Relaxed structures from a DFT study of the aqueous equilibrium [Fe(H2O)6]²⁺ + C2H4O7P2⁴⁻ ⇌ [Fe(C2H4O7P2)(H2O)4]²⁻ + 2 H2O; ligand, in any protonation state: 1-hydroxyethane-1,1-diphosphonate

They can include metastable forms and fragments. Learned potentials proposed many of the starting structures.

A dissolved species (2 C, 1 Fe, 8 H, 9 O and 2 P atoms, charge -2, quintet), relaxed in B3LYP-D4 in a continuum of water:
22
pbc="F F F"
Fe 0.261 -2.199 0.232
O -0.483 -0.81 1.489
P -1.097 0.508 0.95
O -2.093 0.195 -0.188
O -1.643 1.404 2.034
C 0.324 1.423 0.154
C 1.52 1.534 1.104
O -0.139 2.733 -0.228
P 0.823 0.578 -1.407
O 1.172 -0.86 -1.028
O 1.878 1.324 -2.159
O -0.528 0.589 -2.279
H 1.211 2.018 2.043
H 1.934 0.545 1.346
H 2.312 2.144 0.644
O 0.997 -3.939 0.382
O -1.681 -2.365 -0.767
H -2.007 -1.431 -0.615
H 0.709 -4.474 1.135
H -0.565 3.132 0.549
H -1.608 -2.461 -1.729
H -1.3 0.412 -1.664

A dissolved species (2 C, 1 Fe, 10 H, 10 O and 2 P atoms, charge -2, quintet), relaxed in B3LYP-D4 in a continuum of water:
25
pbc="F F F"
Fe -0.829 0.744 -2.123
O -1.802 -0.574 -0.693
P -1.628 0.417 0.483
O -2.863 0.639 1.32
O -1.017 1.68 -0.162
C -0.327 -0.317 1.607
C -0.123 0.58 2.827
O -0.81 -1.591 2.092
P 1.29 -0.643 0.762
O 2.236 -1.211 1.953
O 1.1 -1.738 -0.26
O 1.946 0.638 0.319
H 0.256 1.566 2.524
H 0.598 0.13 3.525
H -1.077 0.722 3.353
O 1.189 1.63 -2.035
O -1.755 1.489 -3.619
O 0.235 -1.111 -2.685
H 1.54 1.307 -1.155
H -2.55 1.012 -3.897
H 0.592 -1.419 -1.801
H 1.978 -2.097 2.26
H -0.991 -2.164 1.329
H 1.02 -0.943 -3.229
H 1.792 1.255 -2.696

A dissolved species (2 C, 1 Fe, 6 H, 8 O and 2 P atoms, charge -2, quintet), relaxed in B3LYP-D4 in a continuum of water:
19
pbc="F F F"
Fe -1.333 -0.511 1.834
O -2.186 -0.017 -0.025
P -1.216 0.53 -1.075
O -1.142 -0.459 -2.326
O -1.483 1.917 -1.565
C 0.453 0.346 -0.283
C 1.54 1.101 -1.031
O 0.234 0.919 1.045
P 0.868 -1.473 -0.034
O -0.104 -1.878 1.12
O 0.5 -2.179 -1.34
O 2.314 -1.59 0.38
H 2.494 1.033 -0.487
H 1.685 0.668 -2.032
H 1.27 2.161 -1.147
O -2.327 0.06 3.325
H -0.57 -1.267 -2.081
H 1.076 0.933 1.533
H -2.073 -0.293 4.19

A dissolved species (2 C, 1 Fe, 8 H, 9 O and 2 P atoms, charge -2, quintet), relaxed in B3LYP-D4 in a continuum of water:
22
pbc="F F F"
Fe 0.311 -2.181 0.374
O -0.463 -0.765 1.585
P -1.127 0.507 1
O -2.129 0.113 -0.108
O -1.687 1.431 2.052
C 0.252 1.433 0.144
C 1.461 1.612 1.067
O -0.256 2.714 -0.276
P 0.749 0.544 -1.393
O 1.145 -0.867 -0.964
O 1.769 1.291 -2.19
O -0.616 0.485 -2.241
H 1.154 2.119 1.995
H 1.91 0.646 1.335
H 2.226 2.229 0.571
O 1.037 -3.887 0.774
O -1.629 -2.447 -0.606
H -1.986 -1.519 -0.48
H 1.488 -4.326 0.038
H -0.677 3.13 0.494
H -1.559 -2.567 -1.566
H -1.372 0.305 -1.606

A dissolved species (2 C, 1 Fe, 10 H, 10 O and 2 P atoms, charge -2, quintet), relaxed in B3LYP-D4 in a continuum of water:
25
pbc="F F F"
Fe 1.465 0.683 -0.769
O 0.112 1.516 0.415
P -0.611 0.659 1.502
O -1.591 1.5 2.301
O 0.43 -0.093 2.333
C -1.698 -0.599 0.635
C -1.83 -1.846 1.518
O -3.004 0.008 0.483
P -1.096 -1.067 -1.072
O 0.452 -1.117 -0.951
O -1.526 0.054 -2.031
O -1.681 -2.42 -1.428
H -2.612 -2.504 1.113
H -2.11 -1.568 2.547
H -0.889 -2.412 1.559
O 0.589 1.371 -2.637
O 2.611 -0.133 0.922
O 3.333 0.989 -1.709
H -3.07 0.671 1.197
H 0.432 2.326 -2.685
H -0.32 0.929 -2.504
H 3.251 0.488 1.301
H 1.843 -0.172 1.582
H 4.127 1.128 -1.168
H 3.394 1.61 -2.453

A dissolved species (2 C, 1 Fe, 12 H, 11 O and 2 P atoms, charge -2, quintet), relaxed in B3LYP-D4 in a continuum of water:
28
pbc="F F F"
Fe -0.717 0.93 0.982
O -0.551 1.152 -1.011
P -0.538 -0.079 -1.968
O -0.594 0.358 -3.421
O -1.65 -1.062 -1.575
C 1.1 -0.937 -1.71
C 1.073 -2.302 -2.396
O 2.12 -0.134 -2.36
P 1.605 -1.06 0.1
O 0.336 -0.912 0.964
O 2.533 0.166 0.269
O 2.308 -2.383 0.335
H 2.07 -2.766 -2.356
H 0.359 -2.978 -1.905
H 0.779 -2.201 -3.453
O -1.869 2.783 1.277
O 1.15 2.07 1.341
O -0.921 0.624 3.154
O -2.637 -0.215 0.672
H 2.553 0.363 -1.637
H -1.449 3.487 1.796
H -2.765 2.695 1.64
H 1.798 1.384 0.97
H 1.375 2.175 2.277
H -1.824 0.679 3.506
H -0.596 -0.253 3.415
H -2.7 -0.951 1.299
H -2.349 -0.635 -0.205

A dissolved species (2 C, 1 Fe, 10 H, 10 O and 2 P atoms, charge -2, quintet), relaxed in B3LYP-D4 in a continuum of water:
25
pbc="F F F"
Fe 0.379 1.784 1.003
O -1.076 0.296 1.284
P -1.436 -0.945 0.477
O -2.44 -0.538 -0.715
O -2.061 -2.063 1.253
C 0.095 -1.475 -0.427
C -0.184 -2.729 -1.253
O 1.099 -1.824 0.543
P 0.721 -0.079 -1.513
O 1.382 0.905 -0.517
O -0.539 0.565 -2.134
O 1.704 -0.63 -2.517
H 0.745 -3.077 -1.727
H -0.576 -3.534 -0.614
H -0.919 -2.525 -2.045
O 0.481 3.293 2.191
O -0.959 2.734 -0.596
O 1.687 0.422 2.315
H -1.905 -0.027 -1.397
H 1.337 -1.041 1.081
H -0.089 4.036 1.947
H -0.544 3.515 -0.992
H -0.874 2.017 -1.284
H 2.618 0.671 2.428
H 1.356 0.247 3.21

A dissolved species (2 C, 1 Fe, 12 H, 11 O and 2 P atoms, charge -2, quintet), relaxed in B3LYP-D4 in a continuum of water:
28
pbc="F F F"
Fe -0.286 0.865 1.244
O 0.502 -1.06 0.81
P -0.245 -1.957 -0.208
O 0.271 -3.386 -0.2
O -1.767 -1.87 0.001
C 0.133 -1.213 -1.879
C 1.479 -1.728 -2.405
O -0.914 -1.627 -2.791
P 0.137 0.662 -1.869
O -0.765 1.15 -0.703
O 1.573 1.147 -1.647
O -0.453 1.029 -3.224
H 1.415 -2.811 -2.588
H 1.744 -1.231 -3.352
H 2.289 -1.546 -1.685
O -1.03 2.821 1.928
O 1.723 1.803 0.871
O 0.364 0.568 3.326
O -2.244 -0.024 1.721
H -1.04 -0.873 -3.399
H -0.401 3.392 2.398
H -1.833 2.821 2.472
H 2.422 1.282 1.293
H 1.788 1.585 -0.115
H 0.58 -0.361 3.509
H -0.277 0.82 4.01
H -2.178 -0.786 1.047
H -2.987 0.527 1.435

A dissolved species (2 C, 1 Fe, 10 H, 10 O and 2 P atoms, charge -2, quintet), relaxed in B3LYP-D4 in a continuum of water:
25
pbc="F F F"
Fe -1.795 -0.72 0.338
O -0.633 0.691 1.346
P 0.57 1.535 0.945
O 0.098 2.721 -0.036
O 1.347 2.144 2.07
C 1.617 0.484 -0.151
C 2.211 -0.686 0.638
O 2.67 1.338 -0.645
P 0.618 -0.108 -1.615
O -0.364 -1.161 -1.057
O -0.157 1.129 -2.122
O 1.607 -0.67 -2.609
H 2.866 -0.307 1.437
H 2.811 -1.324 -0.029
H 1.427 -1.305 1.093
O -3.554 -1.313 0.87
O -0.947 -2.378 1.682
O -2.603 0.826 -1.123
H -0.1 2.32 -0.934
H 3.11 0.866 -1.372
H -4.276 -0.845 0.428
H -1.639 -3.014 1.927
H -0.288 -2.904 1.202
H -1.754 1.031 -1.609
H -2.844 1.651 -0.675

A dissolved species (2 C, 1 Fe, 10 H, 10 O and 2 P atoms, charge -2, quintet), relaxed in B3LYP-D4 in a continuum of water:
25
pbc="F F F"
Fe -0.919 0.376 -2.539
O -1.652 -0.138 -0.793
P -1.549 0.566 0.591
O -2.796 0.324 1.42
O -1.135 2.023 0.421
C -0.218 -0.316 1.577
C 0.245 0.591 2.727
O -0.818 -1.515 2.115
P 1.229 -0.882 0.582
O 2.257 -1.473 1.693
O 0.829 -2.013 -0.335
O 1.936 0.3 -0.022
H 0.819 1.45 2.354
H 0.878 0.021 3.423
H -0.625 0.971 3.283
O 0.465 1.797 -1.695
O -1.617 0.907 -4.226
O 0.433 -1.282 -2.813
H -0.101 2.122 -0.94
H -0.957 1.186 -4.878
H 0.629 -1.619 -1.884
H 1.987 -2.337 2.047
H -1.756 -1.295 2.269
H 1.293 -1.024 -3.179
H 1.141 1.259 -1.201

A dissolved species (2 C, 1 Fe, 6 H, 8 O and 2 P atoms, charge -2, quintet), relaxed in B3LYP-D4 in a continuum of water:
19
pbc="F F F"
Fe -1.476 1.618 -1.064
O 0.1 0.601 -2.081
P 1.024 0.619 -0.834
O 0.45 1.757 0.057
O 2.501 0.657 -1.099
C 0.539 -0.968 0.037
C 1.636 -1.509 0.947
O 0.254 -1.966 -0.962
P -1.024 -0.667 0.992
O -2.009 0.035 0.04
O -1.541 -1.898 1.658
O -0.585 0.394 2.123
H 2.531 -1.736 0.351
H 1.908 -0.774 1.716
H 1.304 -2.431 1.449
O -2.238 3.163 -1.814
H -3.085 3.46 -1.449
H -0.144 -1.505 -1.722
H -0.145 1.149 1.653

A dissolved species (2 C, 1 Fe, 8 H, 9 O and 2 P atoms, charge -2, quintet), relaxed in B3LYP-D4 in a continuum of water:
22
pbc="F F F"
Fe 1.233 1.81 -0.219
O 0.394 0.955 1.369
P -0.873 0.07 1.22
O -1.914 0.792 0.34
O -1.403 -0.435 2.539
C -0.318 -1.424 0.247
C 0.942 -2.049 0.852
O -1.397 -2.379 0.234
P -0.018 -0.953 -1.511
O 1.003 0.179 -1.487
O 0.325 -2.128 -2.371
O -1.445 -0.381 -1.985
H 1.797 -1.361 0.8
H 0.767 -2.302 1.91
H 1.201 -2.973 0.313
O 2.696 2.892 -0.752
O -0.632 2.84 -0.751
H -1.682 -2.513 1.153
H -1.822 0.17 -1.238
H 3.186 3.348 -0.052
H -1.271 2.179 -0.354
H -0.769 3.664 -0.257

A dissolved species (2 C, 1 Fe, 8 H, 9 O and 2 P atoms, charge -2, quintet), relaxed in B3LYP-D4 in a continuum of water:
22
pbc="F F F"
Fe -1.107 -0.824 1.171
O 0.769 -0.338 1.587
P 1.307 0.778 0.63
O 2.796 0.996 0.815
O 0.428 2.019 0.774
C 1.149 0.106 -1.116
C 1.159 1.266 -2.119
O 2.298 -0.743 -1.345
P -0.363 -0.957 -1.367
O -1.516 -0.114 -0.736
O -0.52 -1.251 -2.838
O -0.234 -2.19 -0.448
H 1.242 0.873 -3.143
H 0.239 1.863 -2.05
H 2.016 1.933 -1.934
O -1.765 1.087 2.027
O -2.401 -2.136 2.117
H -3.249 -1.813 2.464
H -1.002 1.612 1.642
H 3.033 -0.346 -0.844
H -1.697 1.185 2.99
H -2.58 -3.005 1.722

A dissolved species (2 C, 1 Fe, 8 H, 9 O and 2 P atoms, charge -2, quintet), relaxed in B3LYP-D4 in a continuum of water:
22
pbc="F F F"
Fe -1.552 -0.464 1.633
O 0.464 -0.218 1.751
P 1.1 0.778 0.743
O 2.597 0.916 0.941
O 0.312 2.092 0.759
C 0.949 0.025 -0.967
C 1.019 1.136 -2.025
O 2.061 -0.878 -1.14
P -0.599 -0.96 -1.221
O -1.722 -0.257 -0.451
O -0.827 -1.176 -2.685
O -0.35 -2.379 -0.513
H 1.126 0.692 -3.025
H 0.113 1.759 -2.015
H 1.886 1.787 -1.836
O -1.922 1.564 1.942
O -1.913 -2.357 1.623
H -0.904 -2.508 0.326
H -1.074 1.939 1.511
H 2.793 -0.504 -0.613
H -1.927 1.872 2.862
H -1.631 -2.858 2.402

A dissolved species (2 C, 1 Fe, 12 H, 11 O and 2 P atoms, charge -2, quintet), relaxed in B3LYP-D4 in a continuum of water:
28
pbc="F F F"
Fe -1.007 0.924 0.677
O 0.047 1.08 -1.037
P 1.574 0.773 -1.108
O 2.16 1.194 -2.443
O 2.293 1.39 0.099
C 1.699 -1.081 -0.972
C 1.421 -1.736 -2.33
O 3.056 -1.393 -0.572
P 0.564 -1.809 0.341
O 0.2 -0.694 1.345
O -0.7 -2.333 -0.354
O 1.423 -2.901 0.971
H 2.202 -1.448 -3.049
H 1.42 -2.834 -2.239
H 0.447 -1.425 -2.734
O -2.375 2.591 0.24
O 0.441 2.355 1.645
O -2.487 -0.481 -0.153
O -2.026 0.812 2.627
H 2.969 -2.136 0.06
H -3.303 2.371 0.061
H -2.403 3.318 0.882
H 1.249 2.039 1.12
H 0.613 2.093 2.562
H -1.867 -1.272 -0.302
H -2.805 -0.22 -1.031
H -2.996 0.838 2.601
H -1.806 -0.012 3.092

A dissolved species (2 C, 1 Fe, 10 H, 10 O and 2 P atoms, charge -2, quintet), relaxed in B3LYP-D4 in a continuum of water:
25
pbc="F F F"
Fe 1.205 -1.145 0.605
O 1.011 -0.158 -1.096
P -0.386 -0.097 -1.803
O -0.269 0.506 -3.187
O -1.045 -1.48 -1.781
C -1.407 1.046 -0.742
C -1.057 2.507 -1.046
O -2.794 0.815 -1.092
P -1.246 0.714 1.105
O -0.706 -0.725 1.296
O -0.256 1.728 1.69
O -2.674 0.863 1.612
H -1.324 2.746 -2.086
H 0.017 2.699 -0.911
H -1.613 3.186 -0.38
O 0.382 -2.999 -0.242
O 2.562 -2.373 1.66
O 2.004 0.487 1.8
H 1.191 1.095 1.802
H 3.365 -1.982 2.043
H -0.234 -2.53 -0.899
H -3.279 0.846 -0.243
H 1.005 -3.507 -0.782
H 2.824 -3.229 1.286
H 2.725 0.987 1.388

A dissolved species (2 C, 1 Fe, 10 H, 10 O and 2 P atoms, charge -2, quintet), relaxed in B3LYP-D4 in a continuum of water:
25
pbc="F F F"
Fe -0.354 -1.932 -0.519
O -2.035 2.338 -0.54
P -0.95 1.316 -0.695
O -0.108 1.679 -2.02
O -1.406 -0.135 -0.761
C 0.313 1.474 0.648
C -0.318 1.216 2.018
O 0.863 2.805 0.592
P 1.742 0.313 0.326
O 1.159 -1.099 0.561
O 2.86 0.658 1.278
O 2.093 0.504 -1.166
H -0.78 0.222 2.066
H 0.447 1.284 2.805
H -1.095 1.969 2.223
O -0.95 -3.65 -1.171
O 0.954 -1.585 -2.365
O -1.563 -2.286 1.371
H -2.178 -1.55 1.522
H -0.555 -3.902 -2.017
H 1.48 -0.802 -2.04
H 0.807 1.277 -1.926
H 0.148 3.441 0.757
H -1.006 -2.305 2.164
H 0.433 -1.249 -3.11

A dissolved species (2 C, 1 Fe, 12 H, 11 O and 2 P atoms, charge -2, quintet), relaxed in B3LYP-D4 in a continuum of water:
28
pbc="F F F"
Fe 1.131 0.267 0.949
O -0.991 0.242 1.086
P -1.805 0.582 -0.18
O -1.311 1.898 -0.797
O -3.31 0.541 0.07
C -1.546 -0.79 -1.441
C -1.577 -0.213 -2.861
O -2.653 -1.713 -1.289
P 0.021 -1.76 -1.167
O 1.106 -0.695 -0.823
O -0.202 -2.693 0.031
O 0.356 -2.495 -2.451
H -1.614 -1.031 -3.595
H -2.466 0.422 -3.003
H -0.685 0.396 -3.068
O 1.129 2.255 -0.033
O 1.179 -1.724 2.002
O 3.326 0.378 1.075
O 1.12 1.223 2.932
H -3.353 -1.198 -0.84
H 1.193 3.001 0.582
H 0.167 2.241 -0.361
H 0.635 -1.695 2.803
H 0.616 -2.207 1.312
H 3.743 -0.042 1.843
H 3.735 1.255 1.006
H 1.788 1.914 3.076
H 0.269 1.64 3.143

A dissolved species with 12 outer waters (2 C, 1 Fe, 36 H, 23 O and 2 P atoms, charge -2, quintet), relaxed in B3LYP-D4 in a continuum of water:
64
pbc="F F F"
Fe -0.709 1.343 0.963
O -0.508 1.435 -1.167
P -0.623 0.165 -2.035
O -0.639 0.509 -3.523
O -1.817 -0.698 -1.614
C 0.928 -0.803 -1.715
C 0.944 -2.095 -2.533
O 2.031 0.028 -2.158
P 1.204 -1.127 0.117
O 0.029 -0.54 0.929
O 2.498 -0.358 0.409
O 1.27 -2.63 0.371
H 1.877 -2.649 -2.357
H 0.1 -2.746 -2.269
H 0.877 -1.857 -3.604
O -1.466 3.337 1.031
O 1.385 2.107 1.159
O -0.956 1.235 3.22
O -2.735 0.415 0.63
H 2.588 0.178 -1.365
H -1.207 3.787 0.192
H -2.457 3.299 1.021
H 1.914 1.343 0.83
H 1.604 2.143 2.12
H -1.783 1.604 3.568
H -0.948 0.283 3.484
H -2.914 -0.368 1.209
H -2.533 0.005 -0.259
O 2.29 2.452 -3.564
H 1.405 2.74 -3.875
H 2.113 1.613 -3.087
O -3.054 -2.005 1.933
H -2.325 -1.928 2.586
H -2.617 -2.455 1.169
O -0.397 3.069 -4.299
H -0.594 3.583 -3.494
H -0.548 2.125 -4.02
O -1.703 -1.286 -5.225
H -1.311 -0.636 -4.581
H -1.973 -2.035 -4.674
O 1.625 -3.055 3.072
H 1.506 -3.001 2.09
H 2.087 -3.889 3.239
O -0.585 4.028 -1.522
H -0.479 3.034 -1.486
H 0.314 4.382 -1.446
O -0.705 -1.471 3.304
H -0.02 -2.089 3.619
H -0.386 -1.231 2.392
O -4.111 2.729 1.003
H -3.78 1.82 0.799
H -4.602 3.007 0.215
O 1.753 1.766 3.892
H 2.155 0.88 3.711
H 0.787 1.61 3.877
O -1.66 -3.048 -0.246
H -0.726 -3.088 0.038
H -1.703 -2.218 -0.788
O 2.998 -0.575 3.115
H 2.566 -1.443 3.269
H 2.9 -0.453 2.14
O 3.688 -3.811 -0.021
H 2.81 -3.369 0.105
H 4.332 -3.099 0.105

A dissolved species with 12 outer waters (2 C, 1 Fe, 36 H, 23 O and 2 P atoms, charge -2, quintet), relaxed in B3LYP-D4 in a continuum of water:
64
pbc="F F F"
Fe -1.463 1.188 1.173
O -1.037 1.402 -0.843
P -1.12 0.242 -1.868
O -0.982 0.764 -3.295
O -2.388 -0.581 -1.644
C 0.356 -0.856 -1.558
C 0.141 -2.222 -2.203
O 1.505 -0.243 -2.192
P 0.772 -0.984 0.258
O -0.527 -0.758 1.071
O 1.771 0.161 0.48
O 1.358 -2.36 0.553
H 1.053 -2.829 -2.118
H -0.681 -2.76 -1.713
H -0.107 -2.11 -3.27
O -2.37 3.172 1.219
O 0.47 2.016 1.829
O -2.04 0.962 3.275
O -3.39 0.234 0.648
H 1.886 0.373 -1.537
H -1.64 3.842 1.142
H -2.884 3.416 2.004
H 1.069 1.429 1.283
H 0.707 1.77 2.76
H -1.926 1.756 3.821
H -1.552 0.256 3.739
H -3.408 -0.607 1.151
H -3.156 -0.078 -0.276
O 3.337 -0.24 2.708
H 3.059 -1.144 2.964
H 2.833 -0.079 1.872
O -3.33 -2.046 -3.749
H -3.021 -1.542 -2.955
H -2.763 -1.686 -4.463
O -2.664 -2.351 1.532
H -2.586 -2.576 2.471
H -1.819 -1.881 1.32
O -0.276 -1.254 3.744
H -0.346 -1.123 2.765
H 0.467 -1.887 3.823
O 0.536 3.502 -1.493
H 0.255 3.636 -2.424
H 0.008 2.708 -1.224
O -1.477 -0.728 -5.459
H -1.886 -0.13 -6.102
H -1.276 -0.156 -4.667
O 2.034 -2.732 3.151
H 1.776 -2.696 2.191
H 2.399 -3.617 3.297
O -0.45 3.251 -4.113
H -1.302 3.69 -4.257
H -0.683 2.328 -3.814
O 1.329 1.009 4.216
H 2.141 0.653 3.783
H 0.717 0.238 4.183
O -0.069 4.586 0.961
H 0.299 3.778 1.387
H 0.12 4.417 0.008
O 3.824 -1.808 -2.539
H 2.988 -1.298 -2.478
H 3.961 -2.129 -1.619
O 3.995 -2.693 0.119
H 4.428 -2.03 0.677
H 3.023 -2.565 0.292
